Relaxed structures from a DFT study of the Al vacancy at the threading edge (a-type) dislocation in AlN (P63mc)

They can include metastable forms and reference structures, such as a clean host or a free molecule. Learned potentials proposed many of the starting structures, and made any amorphous part.

The defect in the perfect supercell (Al335N336, charge -3), relaxed in r2SCAN:
671
Lattice="17.088 -18.8346 0 20.1949 18.8346 0 0 0 9.9566" pbc="T T T"
N 15.521 -14.333 1.86
N 18.656 -14.333 1.86
N 21.762 -14.341 1.872
N 10.865 -11.653 1.882
N 17.088 -11.651 1.869
N 23.312 -11.652 1.883
N 13.968 -11.645 1.879
N 20.209 -11.645 1.879
N 9.317 -8.966 1.886
N 12.422 -8.96 1.885
N 15.533 -8.963 1.882
N 18.644 -8.963 1.883
N 21.755 -8.96 1.886
N 24.86 -8.964 1.888
N 7.767 -6.278 1.886
N 10.872 -6.274 1.887
N 13.98 -6.275 1.887
N 17.088 -6.275 1.887
N 20.196 -6.275 1.888
N 23.305 -6.274 1.889
N 26.41 -6.276 1.889
N 29.515 -6.28 1.888
N 6.216 -3.59 1.882
N 9.322 -3.587 1.886
N 12.429 -3.586 1.889
N 15.535 -3.586 1.89
N 18.642 -3.586 1.891
N 21.749 -3.586 1.891
N 24.855 -3.586 1.89
N 27.961 -3.588 1.887
N 31.067 -3.591 1.883
N 1.561 -0.917 1.86
N 4.666 -0.899 1.869
N 7.772 -0.896 1.882
N 10.878 -0.897 1.888
N 13.983 -0.897 1.891
N 17.089 -0.897 1.892
N 20.194 -0.897 1.892
N 23.3 -0.897 1.891
N 26.406 -0.897 1.888
N 29.511 -0.897 1.883
N 32.616 -0.9 1.869
N 35.722 -0.917 1.86
N 3.128 1.799 1.86
N 6.233 1.8 1.879
N 9.331 1.796 1.886
N 12.433 1.794 1.89
N 15.537 1.793 1.892
N 18.641 1.792 1.893
N 21.746 1.792 1.892
N 24.85 1.793 1.89
N 27.952 1.795 1.886
N 31.05 1.799 1.879
N 34.155 1.798 1.86
N 7.778 4.49 1.883
N 10.881 4.486 1.889
N 13.984 4.483 1.891
N 17.089 4.482 1.892
N 20.194 4.482 1.892
N 23.298 4.482 1.891
N 26.402 4.485 1.888
N 29.505 4.488 1.883
N 32.609 4.493 1.871
N 9.327 7.178 1.888
N 12.431 7.174 1.89
N 15.536 7.172 1.891
N 18.641 7.17 1.891
N 21.747 7.171 1.89
N 24.852 7.173 1.889
N 27.956 7.176 1.887
N 10.877 9.867 1.889
N 13.981 9.861 1.889
N 17.087 9.859 1.889
N 20.194 9.858 1.888
N 23.301 9.86 1.888
N 26.407 9.863 1.887
N 15.532 12.547 1.886
N 18.64 12.545 1.883
N 21.748 12.545 1.883
N 24.857 12.548 1.885
N 17.083 15.228 1.879
N 20.195 15.232 1.871
N 23.306 15.229 1.879
N 17.088 -17.04 2.153
Al 13.997 -15.255 2.441
Al 17.088 -15.273 2.42
Al 20.179 -15.255 2.442
Al 1.53 0.911 2.42
Al 35.753 0.911 2.42
Al 20.195 17.06 2.442
Al 12.432 -12.562 2.466
Al 15.535 -12.569 2.45
Al 18.641 -12.569 2.451
Al 21.744 -12.562 2.466
Al 10.875 -9.867 2.474
Al 13.98 -9.87 2.472
Al 17.088 -9.88 2.466
Al 20.195 -9.87 2.472
Al 23.301 -9.868 2.475
Al 26.409 -9.866 2.478
Al 9.318 -7.174 2.476
Al 12.425 -7.176 2.476
Al 15.534 -7.182 2.475
Al 18.641 -7.182 2.475
Al 21.749 -7.177 2.478
Al 24.857 -7.175 2.478
Al 27.965 -7.173 2.478
Al 4.656 -4.482 2.472
Al 7.761 -4.48 2.474
Al 10.87 -4.483 2.477
Al 13.979 -4.487 2.478
Al 17.087 -4.489 2.479
Al 20.195 -4.488 2.479
Al 23.304 -4.485 2.48
Al 26.413 -4.482 2.478
Al 29.523 -4.48 2.475
Al 3.096 -1.786 2.45
Al 6.201 -1.786 2.466
Al 9.313 -1.791 2.475
Al 12.424 -1.795 2.479
Al 15.533 -1.797 2.48
Al 18.641 -1.797 2.481
Al 21.75 -1.795 2.481
Al 24.859 -1.793 2.479
Al 27.97 -1.79 2.475
Al 31.082 -1.786 2.467
Al 34.187 -1.786 2.451
Al 4.649 0.904 2.45
Al 7.762 0.9 2.472
Al 10.872 0.897 2.478
Al 13.98 0.895 2.481
Al 17.087 0.895 2.482
Al 20.195 0.895 2.482
Al 23.303 0.896 2.481
Al 26.411 0.898 2.478
Al 29.521 0.9 2.472
Al 32.635 0.904 2.45
Al 6.206 3.588 2.466
Al 9.317 3.588 2.475
Al 12.426 3.587 2.479
Al 15.534 3.586 2.481
Al 18.641 3.586 2.482
Al 21.749 3.587 2.481
Al 24.857 3.588 2.479
Al 27.966 3.588 2.475
Al 31.077 3.588 2.466
Al 7.765 6.277 2.474
Al 10.873 6.278 2.478
Al 13.981 6.278 2.48
Al 17.088 6.278 2.481
Al 20.195 6.278 2.48
Al 23.303 6.278 2.479
Al 26.41 6.278 2.477
Al 29.519 6.277 2.473
Al 12.428 8.969 2.479
Al 15.535 8.97 2.479
Al 18.642 8.97 2.478
Al 21.748 8.97 2.478
Al 24.855 8.97 2.477
Al 27.963 8.969 2.476
Al 13.983 11.661 2.477
Al 17.09 11.663 2.475
Al 20.195 11.663 2.474
Al 23.3 11.663 2.474
Al 26.407 11.661 2.476
Al 15.54 14.353 2.472
Al 18.645 14.358 2.466
Al 21.745 14.358 2.466
N 13.971 -15.241 4.34
N 20.205 -15.24 4.341
N 20.195 17.029 4.341
N 17.088 -15.188 4.354
N 12.42 -12.55 4.366
N 15.527 -12.536 4.351
N 18.649 -12.535 4.351
N 21.756 -12.549 4.366
N 10.87 -9.861 4.373
N 13.976 -9.855 4.371
N 17.088 -9.859 4.368
N 20.201 -9.855 4.372
N 23.307 -9.86 4.375
N 26.412 -9.864 4.378
N 9.319 -7.173 4.376
N 12.425 -7.17 4.376
N 15.534 -7.171 4.375
N 18.643 -7.171 4.375
N 21.752 -7.169 4.377
N 24.858 -7.172 4.378
N 27.963 -7.175 4.378
N 4.665 -4.493 4.371
N 7.769 -4.485 4.374
N 10.874 -4.482 4.377
N 13.981 -4.482 4.378
N 17.088 -4.482 4.379
N 20.196 -4.482 4.379
N 23.303 -4.482 4.38
N 26.409 -4.484 4.378
N 29.514 -4.486 4.375
N 3.12 -1.81 4.351
N 6.218 -1.796 4.368
N 9.324 -1.793 4.375
N 12.429 -1.793 4.379
N 15.535 -1.794 4.38
N 18.642 -1.794 4.381
N 21.748 -1.793 4.381
N 24.854 -1.793 4.379
N 27.959 -1.794 4.375
N 31.064 -1.796 4.369
N 34.163 -1.81 4.351
N 1.604 0.869 4.354
N 4.681 0.894 4.351
N 7.778 0.897 4.371
N 10.88 0.897 4.377
N 13.984 0.896 4.38
N 17.089 0.896 4.382
N 20.194 0.896 4.382
N 23.299 0.896 4.38
N 26.403 0.897 4.377
N 29.505 0.896 4.372
N 32.602 0.894 4.351
N 35.679 0.868 4.354
N 6.223 3.592 4.366
N 9.328 3.589 4.375
N 12.432 3.587 4.379
N 15.536 3.586 4.381
N 18.641 3.585 4.382
N 21.746 3.585 4.381
N 24.851 3.587 4.379
N 27.956 3.588 4.374
N 31.06 3.591 4.366
N 7.774 6.282 4.374
N 10.878 6.279 4.378
N 13.983 6.276 4.38
N 17.088 6.275 4.381
N 20.194 6.274 4.38
N 23.299 6.275 4.379
N 26.405 6.278 4.377
N 29.51 6.281 4.373
N 12.429 8.967 4.379
N 15.534 8.965 4.379
N 18.641 8.963 4.378
N 21.747 8.964 4.378
N 24.854 8.966 4.377
N 27.96 8.969 4.376
N 13.979 11.655 4.377
N 17.087 11.653 4.375
N 20.194 11.652 4.373
N 23.302 11.653 4.374
N 26.409 11.656 4.375
N 15.529 14.341 4.372
N 18.64 14.341 4.366
N 21.749 14.341 4.366
Al 17.088 -17.04 4.82
Al 15.54 -14.352 4.941
Al 18.636 -14.352 4.941
Al 1.553 -0.89 4.941
Al 35.73 -0.89 4.941
Al 3.101 1.792 4.941
Al 34.182 1.792 4.941
Al 21.735 -14.357 4.951
Al 10.879 -11.663 4.961
Al 13.986 -11.666 4.956
Al 17.088 -11.675 4.953
Al 20.189 -11.666 4.957
Al 23.297 -11.663 4.962
Al 9.321 -8.969 4.965
Al 12.428 -8.971 4.963
Al 15.536 -8.978 4.961
Al 18.639 -8.978 4.962
Al 21.747 -8.972 4.964
Al 24.855 -8.97 4.966
Al 7.764 -6.275 4.965
Al 10.872 -6.278 4.965
Al 13.981 -6.283 4.966
Al 17.087 -6.285 4.966
Al 20.194 -6.283 4.967
Al 23.303 -6.279 4.968
Al 26.411 -6.277 4.968
Al 29.519 -6.275 4.966
Al 6.206 -3.581 4.961
Al 9.315 -3.585 4.965
Al 12.425 -3.589 4.967
Al 15.533 -3.591 4.968
Al 18.641 -3.592 4.969
Al 21.749 -3.59 4.969
Al 24.859 -3.587 4.968
Al 27.968 -3.584 4.966
Al 31.077 -3.581 4.962
Al 4.646 -0.888 4.953
Al 7.758 -0.894 4.961
Al 10.869 -0.897 4.966
Al 13.979 -0.899 4.969
Al 17.087 -0.9 4.97
Al 20.195 -0.899 4.97
Al 23.304 -0.898 4.97
Al 26.414 -0.896 4.967
Al 29.525 -0.894 4.962
Al 32.637 -0.888 4.953
Al 6.205 1.793 4.956
Al 9.316 1.794 4.964
Al 12.425 1.793 4.968
Al 15.534 1.792 4.97
Al 18.641 1.792 4.971
Al 21.749 1.793 4.97
Al 24.858 1.794 4.968
Al 27.967 1.794 4.964
Al 31.079 1.793 4.956
Al 7.76 4.482 4.962
Al 10.871 4.484 4.967
Al 13.98 4.484 4.97
Al 17.088 4.484 4.971
Al 20.195 4.484 4.97
Al 23.303 4.484 4.969
Al 26.412 4.484 4.966
Al 29.523 4.483 4.961
Al 32.636 4.478 4.951
Al 9.318 7.174 4.966
Al 12.427 7.175 4.968
Al 15.535 7.176 4.969
Al 18.642 7.176 4.969
Al 21.749 7.176 4.969
Al 24.857 7.176 4.967
Al 27.965 7.174 4.965
Al 10.875 9.867 4.968
Al 13.982 9.867 4.968
Al 17.089 9.869 4.967
Al 20.195 9.869 4.966
Al 23.302 9.869 4.966
Al 26.409 9.867 4.966
Al 15.537 12.56 4.964
Al 18.643 12.564 4.962
Al 21.747 12.564 4.961
Al 24.853 12.56 4.963
Al 17.092 15.256 4.956
Al 20.195 15.263 4.951
Al 23.298 15.256 4.956
N 17.088 -17.04 6.769
N 15.51 -14.34 6.82
N 18.667 -14.339 6.82
N 21.763 -14.341 6.849
N 1.549 -0.923 6.819
N 35.734 -0.923 6.819
N 3.128 1.812 6.82
N 34.155 1.811 6.82
N 32.608 4.493 6.849
N 20.195 15.23 6.849
N 10.867 -11.653 6.86
N 13.975 -11.651 6.853
N 17.088 -11.66 6.854
N 20.201 -11.651 6.854
N 23.31 -11.652 6.86
N 9.317 -8.966 6.864
N 12.423 -8.963 6.862
N 15.534 -8.965 6.861
N 18.642 -8.965 6.861
N 21.753 -8.962 6.863
N 24.86 -8.965 6.866
N 7.767 -6.277 6.864
N 10.873 -6.275 6.865
N 13.981 -6.276 6.866
N 17.088 -6.276 6.866
N 20.196 -6.275 6.867
N 23.304 -6.274 6.867
N 26.41 -6.276 6.867
N 29.516 -6.279 6.866
N 6.215 -3.588 6.86
N 9.321 -3.586 6.864
N 12.428 -3.587 6.867
N 15.535 -3.587 6.868
N 18.642 -3.587 6.869
N 21.748 -3.587 6.869
N 24.855 -3.586 6.868
N 27.961 -3.587 6.866
N 31.068 -3.589 6.861
N 4.659 -0.895 6.854
N 7.77 -0.896 6.861
N 10.877 -0.897 6.866
N 13.983 -0.897 6.869
N 17.089 -0.897 6.87
N 20.194 -0.897 6.87
N 23.3 -0.897 6.869
N 26.407 -0.897 6.867
N 29.513 -0.897 6.861
N 32.624 -0.896 6.854
N 6.223 1.796 6.854
N 9.329 1.795 6.863
N 12.432 1.794 6.868
N 15.537 1.793 6.87
N 18.641 1.792 6.871
N 21.746 1.792 6.87
N 24.851 1.793 6.868
N 27.955 1.794 6.863
N 31.06 1.795 6.853
N 7.777 4.488 6.861
N 10.88 4.485 6.867
N 13.984 4.483 6.869
N 17.089 4.482 6.87
N 20.194 4.482 6.87
N 23.299 4.482 6.869
N 26.403 4.484 6.866
N 29.506 4.487 6.86
N 9.327 7.178 6.865
N 12.431 7.174 6.868
N 15.535 7.172 6.869
N 18.641 7.171 6.869
N 21.747 7.171 6.868
N 24.852 7.173 6.867
N 27.957 7.176 6.864
N 10.877 9.867 6.867
N 13.981 9.862 6.867
N 17.087 9.86 6.867
N 20.194 9.859 6.865
N 23.301 9.86 6.865
N 26.407 9.864 6.865
N 15.533 12.55 6.863
N 18.64 12.546 6.86
N 21.749 12.547 6.86
N 24.856 12.551 6.862
N 17.085 15.238 6.853
N 23.305 15.239 6.853
Al 13.994 -15.254 7.436
Al 20.182 -15.254 7.436
Al 12.434 -12.562 7.445
Al 21.742 -12.562 7.445
Al 4.652 -4.478 7.45
Al 6.197 -1.784 7.45
Al 6.205 3.585 7.445
Al 31.078 3.585 7.445
Al 18.644 14.36 7.445
Al 21.746 14.36 7.445
Al 20.195 17.056 7.436
Al 17.088 -15.273 7.462
Al 15.538 -12.584 7.456
Al 18.637 -12.585 7.456
Al 10.875 -9.868 7.452
Al 13.982 -9.875 7.45
Al 17.088 -9.884 7.45
Al 20.194 -9.875 7.451
Al 23.3 -9.868 7.453
Al 26.409 -9.866 7.456
Al 9.318 -7.174 7.454
Al 12.426 -7.177 7.454
Al 15.534 -7.184 7.454
Al 18.64 -7.184 7.455
Al 21.749 -7.178 7.455
Al 24.857 -7.175 7.456
Al 27.965 -7.173 7.456
Al 7.76 -4.479 7.453
Al 10.869 -4.483 7.455
Al 13.979 -4.488 7.457
Al 17.087 -4.49 7.457
Al 20.195 -4.488 7.458
Al 23.304 -4.485 7.458
Al 26.414 -4.482 7.457
Al 29.524 -4.479 7.454
Al 3.084 -1.775 7.456
Al 9.312 -1.791 7.454
Al 12.423 -1.795 7.457
Al 15.533 -1.797 7.459
Al 18.641 -1.797 7.459
Al 21.75 -1.796 7.459
Al 24.86 -1.793 7.458
Al 27.971 -1.79 7.455
Al 31.086 -1.784 7.45
Al 34.2 -1.775 7.456
Al 1.53 0.911 7.462
Al 4.633 0.908 7.456
Al 7.757 0.9 7.451
Al 10.87 0.897 7.455
Al 13.979 0.895 7.459
Al 17.087 0.895 7.46
Al 20.195 0.895 7.46
Al 23.303 0.896 7.459
Al 26.413 0.898 7.456
Al 29.526 0.901 7.451
Al 32.65 0.908 7.456
Al 35.753 0.911 7.461
Al 9.316 3.587 7.453
Al 12.426 3.587 7.457
Al 15.534 3.586 7.459
Al 18.641 3.586 7.46
Al 21.749 3.587 7.459
Al 24.857 3.587 7.457
Al 27.967 3.588 7.453
Al 7.764 6.277 7.452
Al 10.872 6.278 7.456
Al 13.981 6.278 7.458
Al 17.088 6.278 7.459
Al 20.195 6.278 7.458
Al 23.303 6.278 7.457
Al 26.411 6.278 7.455
Al 29.52 6.277 7.451
Al 12.428 8.97 7.457
Al 15.535 8.97 7.457
Al 18.642 8.971 7.456
Al 21.748 8.971 7.456
Al 24.855 8.97 7.455
Al 27.963 8.969 7.454
Al 13.984 11.662 7.455
Al 17.09 11.663 7.453
Al 20.195 11.665 7.451
Al 23.3 11.663 7.452
Al 26.406 11.662 7.454
Al 15.543 14.357 7.451
N 17.088 -15.016 9.245
N 1.753 0.783 9.245
N 35.53 0.782 9.245
N 13.961 -15.235 9.33
N 20.216 -15.234 9.33
N 12.411 -12.545 9.344
N 15.501 -12.511 9.345
N 18.676 -12.511 9.345
N 21.765 -12.544 9.345
N 17.088 -9.857 9.347
N 13.969 -9.846 9.349
N 20.208 -9.845 9.349
N 4.669 -4.504 9.348
N 3.128 -1.845 9.345
N 6.22 -1.796 9.347
N 31.063 -1.797 9.348
N 34.154 -1.845 9.345
N 4.716 0.905 9.345
N 7.79 0.899 9.349
N 29.493 0.898 9.349
N 32.567 0.904 9.345
N 6.232 3.597 9.345
N 31.052 3.596 9.344
N 15.525 14.33 9.349
N 18.64 14.33 9.344
N 21.749 14.331 9.344
N 20.195 17.017 9.33
N 10.867 -9.859 9.352
N 23.31 -9.858 9.353
N 26.414 -9.862 9.355
N 9.319 -7.172 9.354
N 12.423 -7.166 9.354
N 15.534 -7.17 9.354
N 18.643 -7.17 9.354
N 21.754 -7.166 9.355
N 24.859 -7.171 9.356
N 27.963 -7.175 9.356
N 7.769 -4.485 9.353
N 10.874 -4.481 9.355
N 13.981 -4.482 9.356
N 17.088 -4.482 9.357
N 20.196 -4.482 9.358
N 23.303 -4.48 9.357
N 26.409 -4.483 9.357
N 29.514 -4.487 9.354
N 9.324 -1.793 9.353
N 12.43 -1.793 9.357
N 15.536 -1.794 9.359
N 18.642 -1.794 9.359
N 21.748 -1.793 9.359
N 24.853 -1.793 9.357
N 27.958 -1.794 9.354
N 10.884 0.897 9.355
N 13.985 0.896 9.358
N 17.089 0.896 9.36
N 20.194 0.895 9.36
N 23.297 0.896 9.358
N 26.399 0.897 9.355
N 9.331 3.591 9.353
N 12.433 3.587 9.357
N 15.537 3.586 9.359
N 18.641 3.585 9.36
N 21.746 3.585 9.359
N 24.85 3.587 9.357
N 27.952 3.59 9.353
N 7.778 6.285 9.351
N 10.88 6.279 9.356
N 13.983 6.276 9.358
N 17.088 6.274 9.359
N 20.194 6.274 9.358
N 23.299 6.275 9.357
N 26.403 6.278 9.355
N 29.505 6.283 9.35
N 12.429 8.966 9.357
N 15.534 8.963 9.357
N 18.641 8.961 9.356
N 21.747 8.962 9.356
N 24.854 8.965 9.355
N 27.959 8.969 9.354
N 17.086 11.649 9.353
N 20.194 11.647 9.351
N 23.303 11.649 9.352
N 13.978 11.651 9.355
N 26.411 11.653 9.353
Al 15.565 -14.374 9.905
Al 18.611 -14.374 9.906
Al 21.738 -14.355 9.928
Al 10.874 -11.661 9.938
Al 13.973 -11.656 9.935
Al 17.088 -11.687 9.92
Al 20.202 -11.656 9.936
Al 23.302 -11.661 9.939
Al 9.319 -8.968 9.943
Al 12.424 -8.966 9.941
Al 15.535 -8.979 9.937
Al 18.64 -8.98 9.938
Al 21.751 -8.967 9.942
Al 24.857 -8.968 9.944
Al 7.764 -6.275 9.942
Al 10.871 -6.276 9.944
Al 13.98 -6.282 9.943
Al 17.087 -6.285 9.944
Al 20.194 -6.283 9.944
Al 23.304 -6.277 9.946
Al 26.412 -6.276 9.946
Al 29.52 -6.275 9.944
Al 6.204 -3.581 9.937
Al 9.314 -3.584 9.942
Al 12.425 -3.589 9.945
Al 15.533 -3.591 9.946
Al 18.641 -3.592 9.947
Al 21.749 -3.59 9.947
Al 24.859 -3.586 9.946
Al 27.969 -3.584 9.944
Al 31.079 -3.581 9.938
Al 1.547 -0.857 9.905
Al 4.636 -0.882 9.92
Al 7.757 -0.892 9.937
Al 10.869 -0.897 9.944
Al 13.979 -0.899 9.947
Al 17.087 -0.9 9.948
Al 20.195 -0.899 9.949
Al 23.304 -0.898 9.948
Al 26.414 -0.895 9.945
Al 29.526 -0.892 9.938
Al 32.648 -0.882 9.921
Al 35.736 -0.857 9.905
Al 3.07 1.78 9.906
Al 6.22 1.799 9.936
Al 9.322 1.795 9.942
Al 12.428 1.793 9.947
Al 15.534 1.792 9.949
Al 18.641 1.792 9.949
Al 21.748 1.793 9.949
Al 24.855 1.794 9.947
Al 27.961 1.795 9.942
Al 31.064 1.799 9.936
Al 34.213 1.78 9.905
Al 7.765 4.486 9.939
Al 10.873 4.484 9.945
Al 13.981 4.484 9.948
Al 17.088 4.484 9.949
Al 20.195 4.484 9.949
Al 23.302 4.484 9.947
Al 26.41 4.485 9.945
Al 29.519 4.486 9.939
Al 32.633 4.48 9.927
Al 9.321 7.176 9.944
Al 12.428 7.175 9.947
Al 15.535 7.175 9.948
Al 18.642 7.175 9.947
Al 21.749 7.175 9.947
Al 24.856 7.175 9.946
Al 27.963 7.175 9.943
Al 10.876 9.867 9.946
Al 13.981 9.865 9.946
Al 17.089 9.866 9.945
Al 20.195 9.866 9.944
Al 23.301 9.866 9.944
Al 26.409 9.866 9.944
Al 15.535 12.554 9.942
Al 18.644 12.558 9.939
Al 21.746 12.558 9.939
Al 24.855 12.555 9.941
Al 17.09 15.24 9.936
Al 23.301 15.24 9.935
Al 20.195 15.259 9.927
